Relaxed structures from a DFT study of N2H4 adsorbed on Ir(111) precovered with 1.9 (MeCp) per nm²

They can include metastable forms and reference structures, such as a clean host or a free molecule. Learned potentials proposed many of the starting structures, and made any amorphous part.

A slab (C18H25Ir150N2), relaxed in rev-vdW-DF2 with the first 100 atoms held:
195
Lattice="13.643 0 0 -6.8215 11.8152 0 0 0 27.5" pbc="T T F"
Ir 1.364 0.788 6
Ir 4.093 0.788 6
Ir 6.821 0.788 6
Ir 9.55 0.788 6
Ir 12.279 0.788 6
Ir 0 3.151 6
Ir 2.729 3.151 6
Ir 5.457 3.151 6
Ir 8.186 3.151 6
Ir 10.914 3.151 6
Ir -1.364 5.514 6
Ir 1.364 5.514 6
Ir 4.093 5.514 6
Ir 6.822 5.514 6
Ir 9.55 5.514 6
Ir -2.729 7.877 6
Ir 0 7.877 6
Ir 2.729 7.877 6
Ir 5.457 7.877 6
Ir 8.186 7.877 6
Ir -4.093 10.24 6
Ir -1.364 10.24 6
Ir 1.364 10.24 6
Ir 4.093 10.24 6
Ir 6.822 10.24 6
Ir 0 0 8.228
Ir 2.729 0 8.228
Ir 5.457 0 8.228
Ir 8.186 0 8.228
Ir 10.914 0 8.228
Ir -1.364 2.363 8.228
Ir 1.364 2.363 8.228
Ir 4.093 2.363 8.228
Ir 6.822 2.363 8.228
Ir 9.55 2.363 8.228
Ir -2.729 4.726 8.228
Ir 0 4.726 8.228
Ir 2.729 4.726 8.228
Ir 5.457 4.726 8.228
Ir 8.186 4.726 8.228
Ir -4.093 7.089 8.228
Ir -1.364 7.089 8.228
Ir 1.364 7.089 8.228
Ir 4.093 7.089 8.228
Ir 6.821 7.089 8.228
Ir -5.457 9.452 8.228
Ir -2.729 9.452 8.228
Ir 0 9.452 8.228
Ir 2.729 9.452 8.228
Ir 5.457 9.452 8.228
Ir 0 1.575 10.456
Ir 2.729 1.575 10.456
Ir 5.457 1.575 10.456
Ir 8.186 1.575 10.456
Ir 10.914 1.575 10.456
Ir -1.364 3.938 10.456
Ir 1.364 3.938 10.456
Ir 4.093 3.938 10.456
Ir 6.822 3.938 10.456
Ir 9.55 3.938 10.456
Ir -2.729 6.301 10.456
Ir 0 6.301 10.456
Ir 2.729 6.301 10.456
Ir 5.457 6.301 10.456
Ir 8.186 6.301 10.456
Ir -4.093 8.665 10.456
Ir -1.364 8.665 10.456
Ir 1.364 8.665 10.456
Ir 4.093 8.665 10.456
Ir 6.821 8.665 10.456
Ir -5.457 11.027 10.456
Ir -2.729 11.027 10.456
Ir 0 11.027 10.456
Ir 2.729 11.027 10.456
Ir 5.457 11.027 10.456
Ir 1.364 0.788 12.684
Ir 4.093 0.788 12.684
Ir 6.821 0.788 12.684
Ir 9.55 0.788 12.684
Ir 12.279 0.788 12.684
Ir 0 3.151 12.684
Ir 2.729 3.151 12.684
Ir 5.457 3.151 12.684
Ir 8.186 3.151 12.684
Ir 10.914 3.151 12.684
Ir -1.364 5.514 12.684
Ir 1.364 5.514 12.684
Ir 4.093 5.514 12.684
Ir 6.822 5.514 12.684
Ir 9.55 5.514 12.684
Ir -2.729 7.877 12.684
Ir 0 7.877 12.684
Ir 2.729 7.877 12.684
Ir 5.457 7.877 12.684
Ir 8.186 7.877 12.684
Ir -4.093 10.24 12.684
Ir -1.364 10.24 12.684
Ir 1.364 10.24 12.684
Ir 4.093 10.24 12.684
Ir 6.822 10.24 12.684
Ir 8.171 0 14.912
Ir 13.639 0.001 14.909
Ir -1.349 2.354 14.907
Ir 1.348 2.367 14.937
Ir 4.092 2.361 14.891
Ir 6.82 2.376 14.908
Ir 9.55 2.372 14.903
Ir 0.002 4.722 14.907
Ir 2.717 4.723 14.909
Ir 5.473 4.721 14.899
Ir 8.182 4.73 14.91
Ir 10.906 4.723 14.902
Ir -1.375 7.104 14.907
Ir 1.358 7.098 14.896
Ir 4.096 7.09 14.886
Ir 6.836 7.084 14.91
Ir 9.538 7.085 14.912
Ir -2.715 9.446 14.909
Ir -5.458 9.457 14.902
Ir -0.006 9.456 14.913
Ir 2.719 9.455 14.896
Ir 5.453 9.47 14.911
Ir -4.104 11.813 14.9
Ir -1.35 11.807 14.907
Ir 4.103 11.809 14.907
Ir 10.892 1.591 17.044
Ir -0.01 6.287 17.048
Ir 5.417 6.315 17.042
Ir 6.818 8.649 17.05
Ir -2.757 11.048 17.046
Ir 2.732 11.037 17.048
Ir 2.768 1.585 17.059
Ir 5.433 1.589 17.07
Ir 8.19 1.565 17.055
Ir 4.093 3.932 17.061
Ir -1.37 3.952 17.065
Ir -2.713 6.303 17.059
Ir 2.741 6.322 17.069
Ir 4.079 8.646 17.066
Ir -4.105 8.67 17.065
Ir -5.437 11.005 17.149
Ir 9.576 3.925 17.163
Ir 1.367 3.966 17.167
Ir 1.389 8.651 17.153
Ir -0.003 1.584 17.285
Ir 6.801 3.922 17.276
Ir 8.188 6.33 17.274
Ir -1.382 8.649 17.278
Ir 5.425 11 17.269
Ir 0.004 11.057 17.274
C 9.073 4.22 19.215
C 0.908 8.949 19.213
C 6.286 10.688 19.248
C -5.955 11.231 19.204
C 0.676 0.905 19.256
C 12.916 1.233 19.315
C 7.679 3.657 19.262
N 1.354 4.126 19.305
C 6.713 4.721 19.31
C 8.861 5.71 19.261
C 7.456 6.013 19.31
C -0.484 8.381 19.262
C -1.458 9.439 19.311
C 0.688 10.437 19.257
C -0.72 10.734 19.308
C 5.334 11.766 19.308
H 0.896 5.026 19.498
H 1.478 1.505 19.692
H 7.501 2.662 19.678
H 3.123 3.307 19.672
H 0.747 3.401 19.705
H 3.12 4.919 19.693
H 9.634 6.362 19.674
H -0.662 7.386 19.676
H 6.091 9.692 19.655
H 1.457 11.095 19.669
H -1.146 2.125 19.785
H 5.725 4.633 19.764
H 7.032 6.914 19.755
H -2.444 9.343 19.764
H -1.144 11.636 19.752
H 4.341 11.689 19.754
H -4.861 9.565 20.049
H 10.146 2.561 20.095
N 2.597 4.107 20.066
H 11.055 4.096 20.075
H 2.022 7.307 20.092
H 2.899 8.845 20.065
H -3.988 11.119 20.098
C 10.057 3.651 20.218
C 1.905 8.395 20.213
C -4.978 10.649 20.206
H 1.571 8.601 21.248
H -5.335 10.817 21.241
H 9.723 3.861 21.253

A slab (C18H25Ir150N2), relaxed in rev-vdW-DF2 with the first 100 atoms held:
195
Lattice="13.643 0 0 -6.8215 11.8152 0 0 0 27.5" pbc="T T F"
Ir 1.364 0.788 6
Ir 4.093 0.788 6
Ir 6.821 0.788 6
Ir 9.55 0.788 6
Ir 12.279 0.788 6
Ir 0 3.151 6
Ir 2.729 3.151 6
Ir 5.457 3.151 6
Ir 8.186 3.151 6
Ir 10.914 3.151 6
Ir -1.364 5.514 6
Ir 1.364 5.514 6
Ir 4.093 5.514 6
Ir 6.822 5.514 6
Ir 9.55 5.514 6
Ir -2.729 7.877 6
Ir 0 7.877 6
Ir 2.729 7.877 6
Ir 5.457 7.877 6
Ir 8.186 7.877 6
Ir -4.093 10.24 6
Ir -1.364 10.24 6
Ir 1.364 10.24 6
Ir 4.093 10.24 6
Ir 6.822 10.24 6
Ir 0 0 8.228
Ir 2.729 0 8.228
Ir 5.457 0 8.228
Ir 8.186 0 8.228
Ir 10.914 0 8.228
Ir -1.364 2.363 8.228
Ir 1.364 2.363 8.228
Ir 4.093 2.363 8.228
Ir 6.822 2.363 8.228
Ir 9.55 2.363 8.228
Ir -2.729 4.726 8.228
Ir 0 4.726 8.228
Ir 2.729 4.726 8.228
Ir 5.457 4.726 8.228
Ir 8.186 4.726 8.228
Ir -4.093 7.089 8.228
Ir -1.364 7.089 8.228
Ir 1.364 7.089 8.228
Ir 4.093 7.089 8.228
Ir 6.821 7.089 8.228
Ir -5.457 9.452 8.228
Ir -2.729 9.452 8.228
Ir 0 9.452 8.228
Ir 2.729 9.452 8.228
Ir 5.457 9.452 8.228
Ir 0 1.575 10.456
Ir 2.729 1.575 10.456
Ir 5.457 1.575 10.456
Ir 8.186 1.575 10.456
Ir 10.914 1.575 10.456
Ir -1.364 3.938 10.456
Ir 1.364 3.938 10.456
Ir 4.093 3.938 10.456
Ir 6.822 3.938 10.456
Ir 9.55 3.938 10.456
Ir -2.729 6.301 10.456
Ir 0 6.301 10.456
Ir 2.729 6.301 10.456
Ir 5.457 6.301 10.456
Ir 8.186 6.301 10.456
Ir -4.093 8.665 10.456
Ir -1.364 8.665 10.456
Ir 1.364 8.665 10.456
Ir 4.093 8.665 10.456
Ir 6.821 8.665 10.456
Ir -5.457 11.027 10.456
Ir -2.729 11.027 10.456
Ir 0 11.027 10.456
Ir 2.729 11.027 10.456
Ir 5.457 11.027 10.456
Ir 1.364 0.788 12.684
Ir 4.093 0.788 12.684
Ir 6.821 0.788 12.684
Ir 9.55 0.788 12.684
Ir 12.279 0.788 12.684
Ir 0 3.151 12.684
Ir 2.729 3.151 12.684
Ir 5.457 3.151 12.684
Ir 8.186 3.151 12.684
Ir 10.914 3.151 12.684
Ir -1.364 5.514 12.684
Ir 1.364 5.514 12.684
Ir 4.093 5.514 12.684
Ir 6.822 5.514 12.684
Ir 9.55 5.514 12.684
Ir -2.729 7.877 12.684
Ir 0 7.877 12.684
Ir 2.729 7.877 12.684
Ir 5.457 7.877 12.684
Ir 8.186 7.877 12.684
Ir -4.093 10.24 12.684
Ir -1.364 10.24 12.684
Ir 1.364 10.24 12.684
Ir 4.093 10.24 12.684
Ir 6.822 10.24 12.684
Ir 2.725 0.002 14.912
Ir 5.448 0.001 14.904
Ir -1.36 2.367 14.911
Ir 1.382 2.354 14.906
Ir 4.082 2.366 14.925
Ir 6.818 2.379 14.912
Ir 9.547 2.36 14.878
Ir -2.724 4.725 14.905
Ir -0.003 4.717 14.912
Ir 2.738 4.724 14.898
Ir 5.456 4.728 14.914
Ir 8.16 4.719 14.904
Ir -1.358 7.09 14.883
Ir 1.369 7.103 14.912
Ir 4.103 7.094 14.933
Ir 6.802 7.078 14.906
Ir 9.541 7.091 14.892
Ir 0.021 9.444 14.907
Ir 5.453 9.447 14.899
Ir -5.464 9.469 14.916
Ir -2.728 9.468 14.901
Ir 2.725 9.454 14.912
Ir -6.812 11.808 14.906
Ir 1.38 11.803 14.909
Ir 4.081 11.809 14.909
Ir -0.021 1.589 17.044
Ir 5.493 1.551 17.042
Ir 2.689 6.281 17.039
Ir 8.219 6.317 17.045
Ir -0.023 11.034 17.041
Ir 5.464 11.038 17.049
Ir 8.203 1.593 17.061
Ir 10.91 1.593 17.073
Ir 1.366 3.946 17.067
Ir 4.073 3.944 17.136
Ir 9.556 3.927 17.055
Ir -2.735 6.319 17.071
Ir -0.016 6.308 17.072
Ir -4.085 8.625 17.057
Ir -1.379 8.641 17.066
Ir 4.107 8.676 17.13
Ir 6.813 8.667 17.068
Ir -1.374 3.947 17.166
Ir -2.704 11.001 17.16
Ir 2.723 1.583 17.276
Ir 6.86 3.917 17.314
Ir 5.465 6.317 17.277
Ir 1.338 8.661 17.296
Ir -5.488 10.999 17.269
Ir 2.73 11.073 17.302
C 4.57 4.209 19.186
C 3.625 8.934 19.183
C -3.234 11.252 19.212
C 3.397 0.926 19.258
C 1.997 1.251 19.311
C 5.95 3.638 19.284
N -1.424 3.935 19.305
C 4.769 5.689 19.264
C 6.174 5.987 19.321
C 2.23 8.392 19.275
C 1.293 9.484 19.328
C 3.459 10.413 19.274
C -4.636 10.707 19.252
C -5.587 11.786 19.307
C 6.929 4.694 19.371
C 2.065 10.77 19.366
H -1.202 2.977 19.603
H 11.245 4.114 19.582
H 4.176 1.559 19.684
H 6.134 2.648 19.708
H 0.353 4.726 19.651
H 3.995 6.336 19.672
H 2.018 7.408 19.697
H -4.827 9.712 19.659
H 4.254 11.049 19.672
H -6.582 11.707 19.748
H 7.425 0.495 19.813
H 1.597 2.156 19.773
H 3.793 3.781 19.833
H -0.865 5.778 19.751
H 6.593 6.892 19.767
H 4.396 8.486 19.824
H 0.305 9.41 19.785
H 8.924 5.356 19.888
H 9.114 0.961 20.112
H 8.65 3.599 20.072
N -0.584 4.838 20.077
H -2.164 9.578 20.071
H -1.277 11.122 20.127
C 8.398 0.128 20.173
C 8.19 4.592 20.188
C -2.271 10.663 20.224
H 1.468 11.646 21.232
H 7.946 4.745 21.256
H -2.637 10.839 21.254

A slab (C18H25Ir150N2), relaxed in rev-vdW-DF2 with the first 100 atoms held:
195
Lattice="13.643 0 0 -6.8215 11.8152 0 0 0 27.5" pbc="T T F"
Ir 1.364 0.788 6
Ir 4.093 0.788 6
Ir 6.821 0.788 6
Ir 9.55 0.788 6
Ir 12.279 0.788 6
Ir 0 3.151 6
Ir 2.729 3.151 6
Ir 5.457 3.151 6
Ir 8.186 3.151 6
Ir 10.914 3.151 6
Ir -1.364 5.514 6
Ir 1.364 5.514 6
Ir 4.093 5.514 6
Ir 6.822 5.514 6
Ir 9.55 5.514 6
Ir -2.729 7.877 6
Ir 0 7.877 6
Ir 2.729 7.877 6
Ir 5.457 7.877 6
Ir 8.186 7.877 6
Ir -4.093 10.24 6
Ir -1.364 10.24 6
Ir 1.364 10.24 6
Ir 4.093 10.24 6
Ir 6.822 10.24 6
Ir 0 0 8.228
Ir 2.729 0 8.228
Ir 5.457 0 8.228
Ir 8.186 0 8.228
Ir 10.914 0 8.228
Ir -1.364 2.363 8.228
Ir 1.364 2.363 8.228
Ir 4.093 2.363 8.228
Ir 6.822 2.363 8.228
Ir 9.55 2.363 8.228
Ir -2.729 4.726 8.228
Ir 0 4.726 8.228
Ir 2.729 4.726 8.228
Ir 5.457 4.726 8.228
Ir 8.186 4.726 8.228
Ir -4.093 7.089 8.228
Ir -1.364 7.089 8.228
Ir 1.364 7.089 8.228
Ir 4.093 7.089 8.228
Ir 6.821 7.089 8.228
Ir -5.457 9.452 8.228
Ir -2.729 9.452 8.228
Ir 0 9.452 8.228
Ir 2.729 9.452 8.228
Ir 5.457 9.452 8.228
Ir 0 1.575 10.456
Ir 2.729 1.575 10.456
Ir 5.457 1.575 10.456
Ir 8.186 1.575 10.456
Ir 10.914 1.575 10.456
Ir -1.364 3.938 10.456
Ir 1.364 3.938 10.456
Ir 4.093 3.938 10.456
Ir 6.822 3.938 10.456
Ir 9.55 3.938 10.456
Ir -2.729 6.301 10.456
Ir 0 6.301 10.456
Ir 2.729 6.301 10.456
Ir 5.457 6.301 10.456
Ir 8.186 6.301 10.456
Ir -4.093 8.665 10.456
Ir -1.364 8.665 10.456
Ir 1.364 8.665 10.456
Ir 4.093 8.665 10.456
Ir 6.821 8.665 10.456
Ir -5.457 11.027 10.456
Ir -2.729 11.027 10.456
Ir 0 11.027 10.456
Ir 2.729 11.027 10.456
Ir 5.457 11.027 10.456
Ir 1.364 0.788 12.684
Ir 4.093 0.788 12.684
Ir 6.821 0.788 12.684
Ir 9.55 0.788 12.684
Ir 12.279 0.788 12.684
Ir 0 3.151 12.684
Ir 2.729 3.151 12.684
Ir 5.457 3.151 12.684
Ir 8.186 3.151 12.684
Ir 10.914 3.151 12.684
Ir -1.364 5.514 12.684
Ir 1.364 5.514 12.684
Ir 4.093 5.514 12.684
Ir 6.822 5.514 12.684
Ir 9.55 5.514 12.684
Ir -2.729 7.877 12.684
Ir 0 7.877 12.684
Ir 2.729 7.877 12.684
Ir 5.457 7.877 12.684
Ir 8.186 7.877 12.684
Ir -4.093 10.24 12.684
Ir -1.364 10.24 12.684
Ir 1.364 10.24 12.684
Ir 4.093 10.24 12.684
Ir 6.822 10.24 12.684
Ir -0.006 0.017 14.916
Ir 2.737 0.003 14.928
Ir 8.208 0.002 14.905
Ir -1.347 2.357 14.908
Ir 1.361 2.365 14.908
Ir 4.089 2.363 14.897
Ir 6.823 2.382 14.907
Ir 9.555 2.381 14.907
Ir 0.019 4.719 14.912
Ir 2.713 4.726 14.919
Ir 5.466 4.71 14.918
Ir 8.188 4.721 14.908
Ir 10.907 4.715 14.915
Ir -1.361 7.107 14.919
Ir 1.373 7.094 14.898
Ir 4.099 7.103 14.917
Ir 6.82 7.08 14.892
Ir 9.547 7.077 14.891
Ir -2.738 9.448 14.883
Ir 0.001 9.446 14.916
Ir 5.437 9.442 14.908
Ir 2.731 9.456 14.909
Ir 8.178 9.456 14.878
Ir -1.372 11.811 14.901
Ir 4.084 11.807 14.908
Ir 8.195 1.562 17.045
Ir -1.379 3.95 17.048
Ir 0.003 11.073 17.034
Ir 2.746 1.571 17.131
Ir 5.448 1.571 17.064
Ir 10.917 1.58 17.059
Ir 4.105 3.941 17.058
Ir -2.699 6.315 17.054
Ir 0 6.31 17.065
Ir 2.73 6.291 17.062
Ir 5.447 6.306 17.054
Ir 8.188 6.325 17.132
Ir -4.138 8.652 17.061
Ir -1.369 8.663 17.136
Ir 1.356 8.655 17.136
Ir 6.837 8.658 17.055
Ir -5.47 10.979 17.051
Ir -2.724 11.018 17.132
Ir 5.474 11.036 17.051
Ir -0.016 1.563 17.29
Ir 6.79 3.925 17.308
Ir 9.57 3.934 17.292
Ir 1.367 3.972 17.313
Ir 4.12 8.64 17.31
Ir 2.733 11.053 17.295
C 2.261 1.82 19.183
C 8.2 5.78 19.183
C 1.829 8.949 19.184
N -1.769 9.159 19.195
N -2.365 10.521 19.196
C 0.87 1.269 19.27
C -0.074 2.354 19.328
C 2.086 3.302 19.28
C 8.912 3.494 19.328
C 7.007 4.886 19.277
C 9.375 4.855 19.273
C 3.199 8.355 19.281
C 2.054 10.431 19.274
C 3.468 10.699 19.325
C 7.413 3.504 19.368
C 0.688 3.645 19.371
C 4.199 9.39 19.369
H -2.507 8.499 19.483
H -1.656 11.179 19.549
H 0.674 0.274 19.676
H 2.876 3.94 19.686
H 6.058 5.247 19.681
H 10.332 5.188 19.677
H 3.353 7.353 19.687
H 1.302 11.103 19.694
H 3.025 1.372 19.834
H -1.065 2.28 19.782
H 9.473 2.675 19.784
H 8.21 6.679 19.813
H 1.071 8.506 19.85
H -0.973 9.124 19.849
H -3.207 10.527 19.79
H 3.904 11.592 19.779
H 6.94 1.457 19.874
H -0.836 5.104 19.864
H 6.231 9.97 19.851
H 5.588 2.598 20.078
H 0.833 5.675 20.088
H 5.884 8.243 20.077
C 6.676 2.479 20.188
C 0.172 4.801 20.187
C 5.462 9.254 20.177
H 5.237 9.44 21.244
H 6.941 2.599 21.255
H 0.127 4.509 21.253

A slab (C18H25Ir150N2), relaxed in rev-vdW-DF2 with the first 100 atoms held:
195
Lattice="13.643 0 0 -6.8215 11.8152 0 0 0 27.5" pbc="T T F"
Ir 1.364 0.788 6
Ir 4.093 0.788 6
Ir 6.821 0.788 6
Ir 9.55 0.788 6
Ir 12.279 0.788 6
Ir 0 3.151 6
Ir 2.729 3.151 6
Ir 5.457 3.151 6
Ir 8.186 3.151 6
Ir 10.914 3.151 6
Ir -1.364 5.514 6
Ir 1.364 5.514 6
Ir 4.093 5.514 6
Ir 6.822 5.514 6
Ir 9.55 5.514 6
Ir -2.729 7.877 6
Ir 0 7.877 6
Ir 2.729 7.877 6
Ir 5.457 7.877 6
Ir 8.186 7.877 6
Ir -4.093 10.24 6
Ir -1.364 10.24 6
Ir 1.364 10.24 6
Ir 4.093 10.24 6
Ir 6.822 10.24 6
Ir 0 0 8.228
Ir 2.729 0 8.228
Ir 5.457 0 8.228
Ir 8.186 0 8.228
Ir 10.914 0 8.228
Ir -1.364 2.363 8.228
Ir 1.364 2.363 8.228
Ir 4.093 2.363 8.228
Ir 6.822 2.363 8.228
Ir 9.55 2.363 8.228
Ir -2.729 4.726 8.228
Ir 0 4.726 8.228
Ir 2.729 4.726 8.228
Ir 5.457 4.726 8.228
Ir 8.186 4.726 8.228
Ir -4.093 7.089 8.228
Ir -1.364 7.089 8.228
Ir 1.364 7.089 8.228
Ir 4.093 7.089 8.228
Ir 6.821 7.089 8.228
Ir -5.457 9.452 8.228
Ir -2.729 9.452 8.228
Ir 0 9.452 8.228
Ir 2.729 9.452 8.228
Ir 5.457 9.452 8.228
Ir 0 1.575 10.456
Ir 2.729 1.575 10.456
Ir 5.457 1.575 10.456
Ir 8.186 1.575 10.456
Ir 10.914 1.575 10.456
Ir -1.364 3.938 10.456
Ir 1.364 3.938 10.456
Ir 4.093 3.938 10.456
Ir 6.822 3.938 10.456
Ir 9.55 3.938 10.456
Ir -2.729 6.301 10.456
Ir 0 6.301 10.456
Ir 2.729 6.301 10.456
Ir 5.457 6.301 10.456
Ir 8.186 6.301 10.456
Ir -4.093 8.665 10.456
Ir -1.364 8.665 10.456
Ir 1.364 8.665 10.456
Ir 4.093 8.665 10.456
Ir 6.821 8.665 10.456
Ir -5.457 11.027 10.456
Ir -2.729 11.027 10.456
Ir 0 11.027 10.456
Ir 2.729 11.027 10.456
Ir 5.457 11.027 10.456
Ir 1.364 0.788 12.684
Ir 4.093 0.788 12.684
Ir 6.821 0.788 12.684
Ir 9.55 0.788 12.684
Ir 12.279 0.788 12.684
Ir 0 3.151 12.684
Ir 2.729 3.151 12.684
Ir 5.457 3.151 12.684
Ir 8.186 3.151 12.684
Ir 10.914 3.151 12.684
Ir -1.364 5.514 12.684
Ir 1.364 5.514 12.684
Ir 4.093 5.514 12.684
Ir 6.822 5.514 12.684
Ir 9.55 5.514 12.684
Ir -2.729 7.877 12.684
Ir 0 7.877 12.684
Ir 2.729 7.877 12.684
Ir 5.457 7.877 12.684
Ir 8.186 7.877 12.684
Ir -4.093 10.24 12.684
Ir -1.364 10.24 12.684
Ir 1.364 10.24 12.684
Ir 4.093 10.24 12.684
Ir 6.822 10.24 12.684
Ir 8.171 0.001 14.912
Ir 13.639 0.001 14.909
Ir -1.348 2.353 14.908
Ir 1.348 2.367 14.935
Ir 4.093 2.36 14.892
Ir 6.821 2.376 14.906
Ir 9.55 2.371 14.904
Ir 0.002 4.721 14.907
Ir 2.718 4.723 14.909
Ir 5.474 4.72 14.9
Ir 8.182 4.73 14.91
Ir 10.906 4.723 14.902
Ir -1.375 7.105 14.908
Ir 1.357 7.095 14.894
Ir 4.095 7.09 14.885
Ir 6.836 7.083 14.91
Ir 9.538 7.085 14.912
Ir -2.713 9.445 14.908
Ir -5.457 9.458 14.903
Ir -0.006 9.456 14.913
Ir 2.721 9.457 14.894
Ir 5.452 9.47 14.911
Ir -4.104 11.813 14.9
Ir -1.345 11.804 14.912
Ir 4.102 11.809 14.907
Ir 10.891 1.591 17.044
Ir -0.012 6.286 17.047
Ir 5.416 6.315 17.042
Ir 6.817 8.649 17.049
Ir -2.757 11.044 17.046
Ir 2.728 11.037 17.048
Ir 2.768 1.584 17.058
Ir 5.434 1.589 17.067
Ir 8.189 1.565 17.056
Ir 4.093 3.93 17.061
Ir -1.371 3.951 17.065
Ir -2.713 6.304 17.059
Ir 2.741 6.321 17.071
Ir 1.384 8.646 17.132
Ir 4.078 8.645 17.067
Ir -4.103 8.671 17.066
Ir 9.577 3.927 17.161
Ir 1.367 3.965 17.167
Ir -5.439 11.003 17.152
Ir -0.002 1.582 17.286
Ir 6.8 3.924 17.278
Ir 8.187 6.332 17.273
Ir -1.386 8.66 17.287
Ir 5.421 11.002 17.265
Ir 0.001 11.062 17.306
C 9.081 4.229 19.213
C 0.904 8.901 19.182
C 6.265 10.688 19.244
C -5.971 11.218 19.206
C 0.675 0.893 19.258
C 12.918 1.235 19.314
C 7.689 3.663 19.26
N 1.352 4.123 19.305
C 6.718 4.723 19.311
C 8.865 5.718 19.258
C 7.458 6.017 19.31
C -0.488 8.36 19.27
C -1.426 9.45 19.326
C 0.74 10.38 19.276
C 5.324 11.775 19.304
C -0.655 10.736 19.371
H 0.877 5.013 19.498
H 1.483 1.487 19.694
H 7.52 2.669 19.679
H 3.141 3.347 19.66
H 0.761 3.385 19.703
H 3.096 4.958 19.706
H 9.636 6.373 19.672
H -0.694 7.368 19.675
H 6.06 9.695 19.654
H 1.535 11.015 19.676
H 4.329 11.707 19.745
H 4.71 0.467 19.828
H -1.137 2.13 19.785
H 5.733 4.632 19.769
H 7.032 6.917 19.755
H 1.676 8.436 19.808
H -2.414 9.376 19.784
H -4.907 9.532 20.048
H 10.155 2.571 20.094
N 2.595 4.128 20.066
H 11.062 4.107 20.072
H -4.015 11.071 20.122
C 5.671 0.078 20.196
H 6.394 0.904 20.181
C 10.065 3.662 20.216
C -5.012 10.616 20.213
H -5.378 10.78 21.245
H -1.283 11.568 21.245
H 9.732 3.873 21.251
